Relaxed structures from a DFT study of N at the coincidence interface of Rh(111) with Ti-terminated TiN(111)

They can include metastable forms and reference structures, such as a clean host or a free molecule. Learned potentials proposed many of the starting structures, and made any amorphous part.

A periodic cell (N40Rh96Ti52), relaxed in r2SCAN with the first 42 atoms held:
188
Lattice="10.7495 0 0 -5.3747 9.3093 0 5.3747 -3.1031 22.6404" pbc="T T T"
N -0.007 6.211 18.443
N 8.236 -2.382 18.465
N 11.131 -1.672 18.489
N 14.062 -0.972 18.465
N 6.213 -0.243 18.474
N 9.096 0.505 18.489
N 11.999 1.18 18.489
N 4.157 1.887 18.52
N 7.029 2.67 18.52
N 9.928 3.368 18.465
N 2.043 4.051 18.474
N 4.915 4.766 18.52
N 7.847 5.515 18.474
Ti 10.742 0.004 19.644
Ti 12.8 -2.107 19.669
Ti 4.987 -1.451 19.657
Ti 7.885 -0.723 19.669
Ti 2.906 0.68 19.663
Ti 5.868 1.402 19.665
Ti 8.7 2.19 19.663
Ti 11.541 2.843 19.669
Ti 3.639 3.527 19.665
Ti 6.594 4.395 19.665
Ti 9.505 5.058 19.657
Ti 1.61 5.716 19.657
Ti 4.495 6.453 19.663
Rh 3.951 -0.752 21.787
Rh 6.628 -0.761 21.791
Rh 9.431 -0.79 21.755
Rh 12.085 -0.733 21.755
Rh 8.003 1.464 21.804
Rh 10.709 1.537 21.755
Rh 2.626 1.647 21.804
Rh 9.418 3.81 21.787
Rh 1.387 3.95 21.791
Rh 8.087 6.134 21.791
Rh -0.007 6.211 21.763
Rh 5.473 6.212 21.804
Rh 2.733 6.264 21.787
Rh 5.28 1.582 21.918
Rh 6.732 3.795 21.918
Rh 4.089 3.946 21.918
Rh -0.032 1.545 1.408
Rh 8.061 1.537 1.399
Rh 2.662 1.562 1.4
Rh 5.387 1.558 1.4
Rh -1.393 3.879 1.438
Rh 1.298 3.861 1.433
Rh 4.015 3.867 1.401
Rh 6.702 3.9 1.401
Rh 2.706 6.177 1.439
Rh 5.382 6.225 1.4
Rh -2.695 6.257 1.432
Rh 1.378 8.517 1.432
Rh 4.048 8.522 1.409
Rh -4.035 8.567 1.408
Rh -1.334 8.578 1.438
Rh -0.007 6.212 1.473
Rh 1.331 0.786 3.59
Rh 4.027 0.797 3.604
Rh 6.715 0.781 3.601
Rh 9.398 0.775 3.59
Rh -0.024 3.098 3.604
Rh 2.678 3.105 3.602
Rh 5.367 3.109 3.598
Rh 8.04 3.103 3.605
Rh -1.364 5.438 3.61
Rh 1.341 5.424 3.611
Rh 4.036 5.427 3.605
Rh 6.708 5.441 3.601
Rh -2.696 7.783 3.604
Rh 0.001 7.773 3.611
Rh 2.698 7.754 3.604
Rh 5.374 7.767 3.59
Rh 2.678 0.012 5.79
Rh 5.383 0.019 5.783
Rh 8.073 0.015 5.78
Rh 10.742 0.006 5.793
Rh 1.334 2.313 5.781
Rh 4.027 2.328 5.795
Rh 6.712 2.34 5.795
Rh 9.393 2.33 5.791
Rh -0.015 4.642 5.76
Rh 2.681 4.64 5.783
Rh 5.359 4.659 5.794
Rh 8.035 4.669 5.782
Rh -1.365 7.003 5.76
Rh 1.356 6.992 5.76
Rh 4.03 6.985 5.79
Rh 6.693 7 5.781
Rh -0.009 6.213 7.844
Rh 6.752 -0.758 7.946
Rh 4.048 -0.743 7.946
Rh 1.324 3.843 7.947
Rh 9.361 3.895 7.945
Rh 2.688 6.177 7.946
Rh 8.022 6.243 7.946
Rh 9.407 -0.782 7.993
Rh 12.091 -0.755 7.994
Rh 2.694 1.553 7.995
Rh 5.388 1.573 7.986
Rh 8.049 1.574 7.997
Rh 10.725 1.556 7.994
Rh 4.024 3.859 7.985
Rh 6.686 3.897 7.985
Rh 5.354 6.201 7.995
Rh 1.33 5.368 10.032
Rh -1.407 5.479 10.033
Rh 0.055 7.794 10.033
Rh 9.394 0.745 10.301
Rh 1.305 0.806 10.302
Rh 4.099 0.775 10.263
Rh 6.78 0.767 10.267
Rh -0.109 3.097 10.263
Rh 2.634 3.059 10.266
Rh 5.368 3.11 10.297
Rh 8.024 3.18 10.264
Rh 3.981 5.376 10.262
Rh 6.691 5.505 10.267
Rh 2.743 7.683 10.263
Rh 5.402 7.781 10.301
Rh -2.656 7.86 10.265
N -0.006 6.213 11.254
Ti 4.89 -1.42 12.44
Ti 7.843 -0.665 12.4
Ti 10.741 0.002 12.415
Ti 2.857 0.723 12.392
Ti 5.75 1.454 12.404
Ti 8.687 2.125 12.392
Ti 0.861 2.849 12.399
Ti 3.745 3.604 12.402
Ti 6.61 4.265 12.403
Ti 9.527 4.955 12.438
Ti 1.687 5.785 12.439
Ti 4.558 6.471 12.394
Ti 7.398 7.138 12.4
N 9.487 -1.172 13.574
N 12.388 -0.494 13.573
N 4.526 0.255 13.595
N 7.424 0.984 13.597
N 10.352 1.679 13.574
N 2.5 2.388 13.597
N 5.367 3.107 13.616
N 8.258 3.804 13.596
N 0.439 4.545 13.57
N 3.318 5.262 13.596
N 6.178 5.95 13.598
N -1.672 6.657 13.57
N 1.213 7.429 13.571
Ti 11.143 -1.672 14.796
Ti 3.286 -0.954 14.784
Ti 6.191 -0.221 14.786
Ti 9.091 0.496 14.796
Ti 11.993 1.188 14.796
Ti 4.133 1.906 14.789
Ti 7.025 2.64 14.79
Ti 9.924 3.337 14.784
Ti 2.073 4.058 14.786
Ti 4.944 4.775 14.789
Ti 7.837 5.485 14.787
Ti -0.008 6.21 14.804
Ti 2.891 6.939 14.784
N 12.801 -2.152 16.028
N 4.951 -1.425 16.027
N 7.845 -0.701 16.029
N 10.742 0.004 16.032
N 2.891 0.713 16.038
N 5.784 1.441 16.048
N 8.68 2.16 16.039
N 11.58 2.866 16.028
N 3.716 3.58 16.048
N 6.603 4.301 16.048
N 9.501 5.013 16.027
N 1.651 5.734 16.026
N 4.531 6.449 16.039
Ti 6.604 -1.897 17.281
Ti 9.492 -1.18 17.27
Ti 12.394 -0.487 17.27
Ti 4.548 0.234 17.288
Ti 7.446 0.971 17.288
Ti 10.341 1.681 17.27
Ti 2.478 2.376 17.288
Ti 5.368 3.108 17.316
Ti 8.266 3.835 17.287
Ti 0.415 4.539 17.28
Ti 3.289 5.254 17.288
Ti 6.18 5.976 17.287
Ti 9.084 6.681 17.28

A periodic cell (N40Rh96Ti52), relaxed in r2SCAN with the first 42 atoms held:
188
Lattice="10.7495 0 0 -5.3747 9.3093 0 5.3747 -3.1031 22.6404" pbc="T T T"
N -0.007 6.211 18.443
N 8.236 -2.382 18.465
N 11.131 -1.672 18.489
N 14.062 -0.972 18.465
N 6.213 -0.243 18.474
N 9.096 0.505 18.489
N 11.999 1.18 18.489
N 4.157 1.887 18.52
N 7.029 2.67 18.52
N 9.928 3.368 18.465
N 2.043 4.051 18.474
N 4.915 4.766 18.52
N 7.847 5.515 18.474
Ti 10.742 0.004 19.644
Ti 12.8 -2.107 19.669
Ti 4.987 -1.451 19.657
Ti 7.885 -0.723 19.669
Ti 2.906 0.68 19.663
Ti 5.868 1.402 19.665
Ti 8.7 2.19 19.663
Ti 11.541 2.843 19.669
Ti 3.639 3.527 19.665
Ti 6.594 4.395 19.665
Ti 9.505 5.058 19.657
Ti 1.61 5.716 19.657
Ti 4.495 6.453 19.663
Rh 3.951 -0.752 21.787
Rh 6.628 -0.761 21.791
Rh 9.431 -0.79 21.755
Rh 12.085 -0.733 21.755
Rh 8.003 1.464 21.804
Rh 10.709 1.537 21.755
Rh 2.626 1.647 21.804
Rh 9.418 3.81 21.787
Rh 1.387 3.95 21.791
Rh 8.087 6.134 21.791
Rh -0.007 6.211 21.763
Rh 5.473 6.212 21.804
Rh 2.733 6.264 21.787
Rh 5.28 1.582 21.918
Rh 6.732 3.795 21.918
Rh 4.089 3.946 21.918
Rh -0.01 1.565 1.419
Rh 2.683 1.582 1.406
Rh 5.408 1.575 1.402
Rh 8.081 1.557 1.407
Rh -1.374 3.898 1.442
Rh 1.315 3.882 1.43
Rh 4.035 3.888 1.401
Rh 6.721 3.92 1.403
Rh 2.726 6.201 1.436
Rh 5.402 6.249 1.403
Rh -2.676 6.277 1.434
Rh 1.398 8.537 1.433
Rh 4.068 8.546 1.418
Rh -4.014 8.587 1.415
Rh -1.313 8.598 1.439
Rh 0.012 6.233 1.473
Rh 1.367 0.821 3.607
Rh 4.059 0.828 3.609
Rh 6.745 0.812 3.604
Rh 9.429 0.808 3.608
Rh 0.011 3.135 3.606
Rh 2.712 3.139 3.601
Rh 5.398 3.142 3.598
Rh 8.072 3.139 3.605
Rh -1.331 5.475 3.615
Rh 1.375 5.46 3.596
Rh 4.07 5.463 3.599
Rh 6.742 5.476 3.606
Rh -2.661 7.816 3.614
Rh 0.032 7.805 3.615
Rh 2.73 7.787 3.609
Rh 5.412 7.8 3.606
Rh 2.723 0.052 5.804
Rh 5.426 0.051 5.791
Rh 8.114 0.054 5.792
Rh 10.789 0.052 5.805
Rh 1.378 2.368 5.793
Rh 4.066 2.372 5.796
Rh 6.757 2.384 5.783
Rh 9.447 2.39 5.788
Rh 0.044 4.713 5.762
Rh 2.721 4.694 5.774
Rh 5.396 4.705 5.791
Rh 8.088 4.721 5.784
Rh -1.31 7.045 5.786
Rh 1.395 7.029 5.771
Rh 4.072 7.03 5.793
Rh 6.745 7.042 5.802
Rh 1.374 3.912 7.947
Rh 9.43 3.981 7.946
Rh 0.053 6.29 7.921
Rh 4.108 -0.693 7.98
Rh 6.812 -0.692 7.973
Rh 9.463 -0.725 8.005
Rh 12.144 -0.703 8.008
Rh 2.745 1.605 8.004
Rh 5.439 1.616 7.963
Rh 8.117 1.638 7.961
Rh 10.779 1.618 7.999
Rh 4.079 3.907 7.99
Rh 6.747 3.957 7.952
Rh 2.742 6.232 7.951
Rh 5.41 6.252 8
Rh 8.089 6.297 7.976
Rh 1.36 5.469 10.092
Rh 6.864 0.766 10.209
Rh 0.001 3.205 10.221
Rh 5.34 3.203 10.231
Rh 8.216 3.353 10.151
Rh 4.034 5.442 10.248
Rh -1.271 5.638 10.166
Rh 2.805 7.734 10.246
Rh 0.153 7.828 10.153
Rh 2.782 -1.392 10.275
Rh 4.132 0.823 10.271
Rh 9.503 0.82 10.285
Rh 1.373 0.867 10.308
Rh 2.666 3.141 10.261
Rh 6.755 5.607 10.272
Rh 5.46 7.847 10.31
N 6.888 2.494 11.283
Ti 4.849 -1.425 12.4
Ti 7.802 -0.699 12.403
Ti 10.724 -0.011 12.417
Ti 2.842 0.71 12.4
Ti 8.64 2.088 12.386
Ti 0.84 2.829 12.404
Ti 3.724 3.592 12.412
Ti 6.597 4.248 12.399
Ti 9.491 4.911 12.394
Ti 1.693 5.765 12.39
Ti 4.562 6.465 12.395
Ti 7.399 7.12 12.403
Ti 5.7 1.433 12.471
N 0.424 4.531 13.53
N 1.189 7.405 13.543
N 9.468 -1.182 13.571
N 12.375 -0.506 13.577
N 4.491 0.209 13.612
N 7.398 0.959 13.612
N 10.326 1.663 13.573
N 2.484 2.379 13.595
N 5.353 3.094 13.624
N 8.236 3.779 13.585
N 3.302 5.257 13.578
N 6.168 5.942 13.596
N 9.059 6.63 13.554
Ti -0.022 6.189 14.747
Ti 11.132 -1.686 14.794
Ti 3.278 -0.973 14.788
Ti 6.17 -0.261 14.791
Ti 9.084 0.478 14.803
Ti 11.973 1.181 14.794
Ti 4.103 1.89 14.811
Ti 7.008 2.623 14.826
Ti 9.917 3.333 14.775
Ti 2.053 4.056 14.773
Ti 4.929 4.771 14.796
Ti 7.827 5.476 14.783
Ti 2.869 6.925 14.773
N 12.789 -2.164 16.03
N 4.941 -1.444 16.021
N 7.835 -0.711 16.027
N 10.734 -0.003 16.032
N 2.879 0.7 16.041
N 8.676 2.153 16.038
N 11.57 2.861 16.024
N 3.705 3.575 16.045
N 6.594 4.296 16.05
N 9.495 5.006 16.015
N 1.636 5.727 16.015
N 4.52 6.442 16.035
N 5.771 1.427 16.052
Ti 6.599 -1.904 17.275
Ti 9.486 -1.186 17.265
Ti 12.389 -0.489 17.268
Ti 4.546 0.234 17.292
Ti 7.441 0.965 17.29
Ti 10.333 1.68 17.267
Ti 2.472 2.375 17.285
Ti 5.364 3.106 17.321
Ti 8.262 3.831 17.288
Ti 0.41 4.537 17.274
Ti 3.287 5.248 17.286
Ti 6.177 5.969 17.287
Ti 9.083 6.675 17.273

A periodic cell (N40Rh96Ti52), relaxed in r2SCAN with the first 42 atoms held:
188
Lattice="10.7495 0 0 -5.3747 9.3093 0 5.3747 -3.1031 22.6404" pbc="T T T"
N -0.007 6.211 18.443
N 8.236 -2.382 18.465
N 11.131 -1.672 18.489
N 14.062 -0.972 18.465
N 6.213 -0.243 18.474
N 9.096 0.505 18.489
N 11.999 1.18 18.489
N 4.157 1.887 18.52
N 7.029 2.67 18.52
N 9.928 3.368 18.465
N 2.043 4.051 18.474
N 4.915 4.766 18.52
N 7.847 5.515 18.474
Ti 10.742 0.004 19.644
Ti 12.8 -2.107 19.669
Ti 4.987 -1.451 19.657
Ti 7.885 -0.723 19.669
Ti 2.906 0.68 19.663
Ti 5.868 1.402 19.665
Ti 8.7 2.19 19.663
Ti 11.541 2.843 19.669
Ti 3.639 3.527 19.665
Ti 6.594 4.395 19.665
Ti 9.505 5.058 19.657
Ti 1.61 5.716 19.657
Ti 4.495 6.453 19.663
Rh 3.951 -0.752 21.787
Rh 6.628 -0.761 21.791
Rh 9.431 -0.79 21.755
Rh 12.085 -0.733 21.755
Rh 8.003 1.464 21.804
Rh 10.709 1.537 21.755
Rh 2.626 1.647 21.804
Rh 9.418 3.81 21.787
Rh 1.387 3.95 21.791
Rh 8.087 6.134 21.791
Rh -0.007 6.211 21.763
Rh 5.473 6.212 21.804
Rh 2.733 6.264 21.787
Rh 5.28 1.582 21.918
Rh 6.732 3.795 21.918
Rh 4.089 3.946 21.918
Rh -0.052 1.52 1.414
Rh 2.639 1.537 1.404
Rh 5.366 1.533 1.402
Rh 8.041 1.512 1.401
Rh 1.277 3.835 1.433
Rh 3.994 3.842 1.402
Rh -1.41 3.854 1.436
Rh 6.684 3.876 1.4
Rh -2.713 6.232 1.428
Rh 2.685 6.151 1.443
Rh 5.36 6.199 1.405
Rh -4.057 8.539 1.415
Rh 1.357 8.491 1.435
Rh 4.025 8.496 1.417
Rh -1.356 8.553 1.437
Rh -0.025 6.187 1.475
Rh 1.293 0.747 3.597
Rh 6.682 0.74 3.604
Rh 9.358 0.733 3.604
Rh 3.996 0.755 3.6
Rh -0.059 3.059 3.61
Rh 2.645 3.065 3.602
Rh 5.336 3.068 3.599
Rh 8.007 3.061 3.604
Rh -1.395 5.394 3.61
Rh 1.305 5.383 3.618
Rh 4.002 5.386 3.609
Rh 6.677 5.395 3.598
Rh -2.73 7.738 3.588
Rh -0.031 7.731 3.615
Rh 2.66 7.712 3.616
Rh 5.337 7.722 3.604
Rh 2.636 -0.063 5.764
Rh 10.693 -0.052 5.799
Rh 5.338 -0.041 5.785
Rh 8.021 -0.044 5.801
Rh 1.289 2.254 5.784
Rh 3.985 2.267 5.788
Rh 6.673 2.286 5.8
Rh 9.35 2.276 5.799
Rh -0.067 4.595 5.777
Rh 2.631 4.585 5.78
Rh 5.318 4.609 5.793
Rh 7.994 4.614 5.786
Rh -1.414 6.945 5.758
Rh 1.291 6.93 5.783
Rh 3.978 6.929 5.803
Rh 6.652 6.941 5.781
Rh 4.007 -0.824 7.945
Rh 1.269 3.771 7.936
Rh -0.077 6.129 7.919
Rh 2.613 6.108 7.946
Rh 7.964 6.179 7.946
Rh 9.348 -0.855 8.006
Rh 6.688 -0.837 7.967
Rh 12.038 -0.826 7.987
Rh 2.649 1.466 7.958
Rh 5.337 1.501 7.983
Rh 7.992 1.505 8.008
Rh 10.675 1.486 7.998
Rh 3.97 3.791 7.959
Rh 6.632 3.836 7.989
Rh 9.303 3.828 7.968
Rh 5.282 6.128 8.014
Rh 1.109 5.337 10.078
Rh -1.476 5.419 10.112
Rh -0.018 7.641 10.117
Rh 2.607 2.799 10.161
Rh -2.705 7.766 10.221
Rh 4.085 0.655 10.255
Rh 6.715 0.661 10.271
Rh 9.326 0.658 10.312
Rh 11.976 0.674 10.27
Rh 5.33 3.021 10.296
Rh 10.539 2.995 10.257
Rh 7.949 3.09 10.271
Rh 3.929 5.315 10.257
Rh 6.618 5.434 10.265
Rh 2.64 7.625 10.253
Rh 5.323 7.7 10.295
N 2.361 4.367 11.253
Ti 4.904 -1.356 12.396
Ti 7.857 -0.654 12.408
Ti 10.755 0.031 12.413
Ti 2.863 0.757 12.377
Ti 5.765 1.475 12.404
Ti 8.715 2.14 12.398
Ti 0.9 2.921 12.357
Ti 6.616 4.267 12.409
Ti 9.543 4.972 12.4
Ti 4.604 6.503 12.412
Ti 7.416 7.142 12.394
Ti 3.771 3.627 12.457
Ti 1.74 5.822 12.465
N -1.653 6.682 13.53
N 6.592 -1.832 13.569
N 9.506 -1.157 13.577
N 12.405 -0.477 13.56
N 4.534 0.279 13.589
N 7.442 1.003 13.592
N 10.379 1.712 13.559
N 2.509 2.42 13.592
N 5.399 3.124 13.635
N 8.29 3.826 13.576
N 0.466 4.576 13.555
N 3.339 5.295 13.63
N 6.2 5.962 13.601
Ti 11.161 -1.654 14.794
Ti 3.3 -0.942 14.767
Ti 6.204 -0.205 14.783
Ti 9.109 0.512 14.792
Ti 12.007 1.209 14.782
Ti 4.149 1.923 14.792
Ti 7.044 2.656 14.792
Ti 9.943 3.358 14.781
Ti 2.079 4.081 14.815
Ti 4.975 4.793 14.818
Ti 7.861 5.503 14.769
Ti -0.001 6.243 14.762
Ti 2.899 6.978 14.807
N 12.813 -2.141 16.025
N 4.957 -1.414 16.018
N 7.852 -0.682 16.032
N 10.754 0.018 16.029
N 2.899 0.722 16.032
N 8.695 2.173 16.035
N 11.588 2.876 16.029
N 6.619 4.313 16.05
N 9.515 5.028 16.014
N 1.652 5.753 16.026
N 4.542 6.463 16.04
N 5.793 1.455 16.051
N 3.726 3.59 16.055
Ti 6.604 -1.896 17.279
Ti 9.498 -1.174 17.269
Ti 12.399 -0.479 17.266
Ti 4.55 0.24 17.286
Ti 7.451 0.975 17.285
Ti 10.347 1.689 17.266
Ti 2.481 2.38 17.287
Ti 5.37 3.111 17.32
Ti 8.269 3.841 17.285
Ti 0.417 4.548 17.279
Ti 3.295 5.257 17.296
Ti 6.188 5.983 17.287
Ti 9.088 6.684 17.273

A periodic cell (N40Rh96Ti52), relaxed in r2SCAN with the first 42 atoms held:
188
Lattice="10.7495 0 0 -5.3747 9.3093 0 5.3747 -3.1031 22.6404" pbc="T T T"
N -0.007 6.211 18.443
N 8.236 -2.382 18.465
N 11.131 -1.672 18.489
N 14.062 -0.972 18.465
N 6.213 -0.243 18.474
N 9.096 0.505 18.489
N 11.999 1.18 18.489
N 4.157 1.887 18.52
N 7.029 2.67 18.52
N 9.928 3.368 18.465
N 2.043 4.051 18.474
N 4.915 4.766 18.52
N 7.847 5.515 18.474
Ti 10.742 0.004 19.644
Ti 12.8 -2.107 19.669
Ti 4.987 -1.451 19.657
Ti 7.885 -0.723 19.669
Ti 2.906 0.68 19.663
Ti 5.868 1.402 19.665
Ti 8.7 2.19 19.663
Ti 11.541 2.843 19.669
Ti 3.639 3.527 19.665
Ti 6.594 4.395 19.665
Ti 9.505 5.058 19.657
Ti 1.61 5.716 19.657
Ti 4.495 6.453 19.663
Rh 3.951 -0.752 21.787
Rh 6.628 -0.761 21.791
Rh 9.431 -0.79 21.755
Rh 12.085 -0.733 21.755
Rh 8.003 1.464 21.804
Rh 10.709 1.537 21.755
Rh 2.626 1.647 21.804
Rh 9.418 3.81 21.787
Rh 1.387 3.95 21.791
Rh 8.087 6.134 21.791
Rh -0.007 6.211 21.763
Rh 5.473 6.212 21.804
Rh 2.733 6.264 21.787
Rh 5.28 1.582 21.918
Rh 6.732 3.795 21.918
Rh 4.089 3.946 21.918
Rh 0.002 1.537 1.414
Rh 8.093 1.529 1.404
Rh 2.695 1.555 1.399
Rh 5.42 1.551 1.398
Rh -1.359 3.869 1.441
Rh 1.327 3.854 1.431
Rh 4.046 3.859 1.397
Rh 6.735 3.891 1.398
Rh -2.66 6.249 1.429
Rh 2.736 6.171 1.433
Rh 5.416 6.218 1.393
Rh 1.41 8.511 1.43
Rh 4.082 8.515 1.407
Rh -3.999 8.559 1.406
Rh -1.299 8.572 1.437
Rh 0.024 6.206 1.474
Rh 1.391 0.772 3.591
Rh 4.083 0.783 3.605
Rh 6.766 0.768 3.604
Rh 9.446 0.761 3.599
Rh 0.027 3.088 3.603
Rh 2.732 3.094 3.595
Rh 5.42 3.097 3.596
Rh 8.089 3.092 3.605
Rh -1.312 5.429 3.613
Rh 1.394 5.415 3.606
Rh 4.093 5.413 3.591
Rh 6.763 5.427 3.593
Rh 2.75 7.743 3.599
Rh -2.635 7.771 3.605
Rh 0.055 7.762 3.616
Rh 5.435 7.751 3.572
Rh 2.753 -0.013 5.793
Rh 5.453 -0.002 5.793
Rh 8.142 -0.005 5.789
Rh 10.819 -0.025 5.774
Rh 1.401 2.291 5.768
Rh 4.096 2.309 5.79
Rh 6.779 2.324 5.795
Rh 9.462 2.312 5.782
Rh 0.056 4.639 5.755
Rh 2.761 4.633 5.765
Rh 5.434 4.647 5.791
Rh 8.105 4.659 5.782
Rh -1.285 6.984 5.779
Rh 1.433 6.979 5.764
Rh 4.123 6.981 5.757
Rh 6.776 6.981 5.78
Rh 1.422 3.821 7.888
Rh 9.45 3.876 7.923
Rh 0.101 6.21 7.882
Rh 2.807 6.167 7.915
Rh 4.154 -0.771 7.981
Rh 6.839 -0.777 7.962
Rh 9.498 -0.801 7.99
Rh 12.19 -0.782 7.998
Rh 2.781 1.519 7.982
Rh 5.468 1.545 7.989
Rh 10.805 1.523 7.97
Rh 8.127 1.556 7.995
Rh 4.111 3.833 7.981
Rh 6.777 3.876 7.981
Rh 5.467 6.181 7.992
Rh 8.155 6.221 7.981
Rh 1.532 5.41 9.966
Rh 0.042 3.005 10.081
Rh -1.243 5.482 10.075
Rh 2.762 3.026 10.241
Rh 4.14 5.364 10.247
Rh 2.86 7.649 10.25
Rh 0.205 7.723 10.179
Rh 4.201 0.732 10.272
Rh 9.498 0.721 10.288
Rh 1.406 0.765 10.291
Rh 6.882 0.757 10.268
Rh 5.466 3.081 10.29
Rh 8.129 3.155 10.261
Rh 6.851 5.483 10.27
Rh 5.513 7.746 10.312
Rh -2.537 7.803 10.266
N 0.246 4.63 11.27
Ti 4.84 -1.381 12.402
Ti 7.782 -0.683 12.381
Ti 10.708 0.014 12.407
Ti 2.828 0.751 12.38
Ti 5.725 1.458 12.4
Ti 8.64 2.11 12.396
Ti 0.828 2.941 12.429
Ti 3.721 3.619 12.404
Ti 6.575 4.274 12.399
Ti 1.569 5.747 12.423
Ti 4.517 6.482 12.398
Ti 7.371 7.155 12.409
Ti 9.462 4.966 12.491
N 9.454 -1.165 13.562
N 12.364 -0.474 13.568
N 4.497 0.261 13.59
N 7.396 0.977 13.592
N 10.326 1.696 13.566
N 2.466 2.406 13.591
N 5.338 3.111 13.61
N 8.219 3.8 13.611
N 3.256 5.28 13.569
N 6.144 5.961 13.585
N 9.04 6.674 13.57
N 1.173 7.427 13.56
N 0.383 4.548 13.731
Ti 11.118 -1.664 14.793
Ti 3.265 -0.948 14.778
Ti 6.167 -0.219 14.774
Ti 9.066 0.493 14.785
Ti 11.968 1.201 14.783
Ti 4.108 1.915 14.783
Ti 6.989 2.637 14.79
Ti 9.883 3.333 14.81
Ti 2.056 4.068 14.804
Ti 4.919 4.785 14.785
Ti 7.801 5.493 14.794
Ti -0.043 6.233 14.796
Ti 2.854 6.945 14.771
N 12.782 -2.144 16.03
N 4.934 -1.419 16.027
N 7.828 -0.699 16.027
N 10.726 0.009 16.03
N 2.874 0.718 16.037
N 5.764 1.441 16.046
N 8.659 2.159 16.044
N 11.564 2.866 16.038
N 3.7 3.584 16.049
N 6.581 4.303 16.05
N 9.477 5.021 16.036
N 1.634 5.745 16.031
N 4.513 6.455 16.032
Ti 6.597 -1.894 17.282
Ti 9.484 -1.18 17.267
Ti 12.385 -0.484 17.267
Ti 4.542 0.236 17.287
Ti 7.442 0.972 17.285
Ti 10.334 1.678 17.274
Ti 2.471 2.375 17.292
Ti 5.358 3.11 17.313
Ti 8.253 3.836 17.297
Ti 0.407 4.542 17.284
Ti 3.285 5.258 17.291
Ti 6.17 5.979 17.287
Ti 9.073 6.684 17.284
